Relaxed structures: F-43m CuI(110) on P213 ZrOS(110)

2 cells of CuI(110) on 1 of ZrOS(110), with [001] along [001]; the film is strained by −4.6% and −4.6% in the plane and +4.9% along its normal. The learned potential PET-MAD placed the film on the substrate, for up to three pairs of terminations. DFT then relaxed up to 6 Å on each side of the interface, with the rest of the substrate held and the rest of the film rigid, and the same atoms of each slab alone.

The interface (18 Cu, 18 I, 20 O, 20 S and 20 Zr atoms), relaxed in r2SCAN+rVV10:
96
Lattice="5.708 0 0 0 8.0724 0 0 0 53.76" pbc="T T F"
S 5.125 6.307 7.268
S 0.274 2.587 7.761
O 2.346 5.165 8.039
Zr 4.727 0.52 8.287
O 3.213 1.991 8.579
Zr 3.85 4.045 8.599
Zr 1.07 5.971 9.311
O 0.639 8.054 9.308
Zr 1.822 1.511 10.014
O 5.167 4.804 9.976
S 3.314 7.425 10.065
S 2.386 4.021 10.708
S 5.21 2.026 11.315
O 2.308 1.268 12.03
Zr 4.704 4.633 12.022
S 0.479 6.715 12.025
Zr 3.876 0 12.598
O 3.394 6.054 12.79
O 0.54 4.036 13.28
Zr 1.022 2.018 13.472
O 5.168 0.764 14.044
S 3.327 3.367 14.044
Zr 1.832 5.482 14.044
S 2.381 0 14.713
S 5.235 6.054 15.393
Zr 4.686 0.572 16.062
S 0.473 2.687 16.062
O 2.314 5.291 16.062
Zr 3.876 4.036 16.634
O 3.394 2.018 16.826
O 0.54 0 17.317
Zr 1.022 6.054 17.508
Zr 1.832 1.446 18.08
O 5.168 4.8 18.08
S 3.327 7.404 18.08
S 2.381 4.036 18.749
S 5.235 2.018 19.43
O 2.314 1.254 20.098
Zr 4.686 4.609 20.098
S 0.473 6.723 20.098
Zr 3.876 0 20.671
O 3.394 6.054 20.862
O 0.54 4.036 21.353
Zr 1.025 2.023 21.528
O 5.16 0.779 22.106
S 3.327 3.372 22.114
Zr 1.837 5.483 22.128
S 2.373 0.005 22.81
S 5.237 6.102 23.41
Zr 4.695 0.537 24.124
S 0.518 2.646 24.094
O 2.308 5.313 24.151
Zr 3.922 4.077 24.719
O 3.484 2.01 24.914
O 0.416 0.015 25.519
Zr 0.996 6.025 25.583
Zr 1.833 1.504 25.993
O 5.248 4.78 25.965
S 3.171 7.487 26.345
S 2.401 3.95 26.82
Cu 4.055 4.064 28.304
Cu 4.005 7.977 28.319
I 5.681 1.944 28.408
I 0.043 6.062 28.671
Cu 1.296 2.055 30.636
I 2.908 0.051 30.677
I 2.938 4.018 30.707
Cu 1.416 6.062 30.815
Cu 4.2 0.033 32.901
I 0.081 2.032 32.907
Cu 4.2 4.033 32.924
I 0.042 6.07 32.956
I 2.921 0.017 35.136
Cu 1.361 2.034 35.136
I 2.921 4.053 35.136
Cu 1.361 6.071 35.136
Cu 4.215 0.016 37.356
I 0.068 2.035 37.355
Cu 4.215 4.053 37.356
I 0.068 6.071 37.355
I 2.921 0.017 39.575
Cu 1.361 2.034 39.576
I 2.921 4.053 39.575
Cu 1.361 6.071 39.576
Cu 4.173 0.018 41.815
I 0.052 2.038 41.789
Cu 4.173 4.055 41.815
I 0.052 6.074 41.789
I 2.839 0.025 43.969
I 2.839 4.061 43.969
Cu 1.071 2.041 44.178
Cu 1.071 6.077 44.178
Cu 5.112 0.018 45.156
Cu 5.112 4.054 45.156
I 0.117 2.037 46.526
I 0.117 6.073 46.526

The strained slab of F-43m CuI(110) alone (18 Cu and 18 I atoms), relaxed in r2SCAN+rVV10:
36
Lattice="5.708 0 0 0 8.0724 0 0 0 32" pbc="T T F"
I 0.138 2.045 6.832
I 0.132 6.08 6.833
Cu 5.138 0.026 8.205
Cu 5.122 4.059 8.198
Cu 1.098 2.047 9.176
Cu 1.104 6.099 9.172
I 2.864 0.036 9.387
I 2.858 4.07 9.385
Cu 4.201 0.026 11.542
Cu 4.196 4.065 11.537
I 0.073 2.048 11.567
I 0.075 6.082 11.565
I 2.941 0.026 13.778
Cu 1.381 2.044 13.778
I 2.941 4.062 13.778
Cu 1.381 6.08 13.778
Cu 4.235 0.026 15.998
I 0.087 2.044 15.998
Cu 4.235 4.062 15.998
I 0.087 6.08 15.998
I 2.941 0.026 18.218
Cu 1.381 2.044 18.218
I 2.941 4.062 18.218
Cu 1.381 6.08 18.218
I 0.072 2.047 20.431
I 0.072 6.083 20.431
Cu 4.192 0.028 20.458
Cu 4.192 4.064 20.458
I 2.859 0.034 22.611
I 2.859 4.07 22.611
Cu 1.091 2.051 22.82
Cu 1.091 6.087 22.82
Cu 5.132 0.027 23.798
Cu 5.132 4.063 23.798
I 0.137 2.046 25.168
I 0.137 6.082 25.168
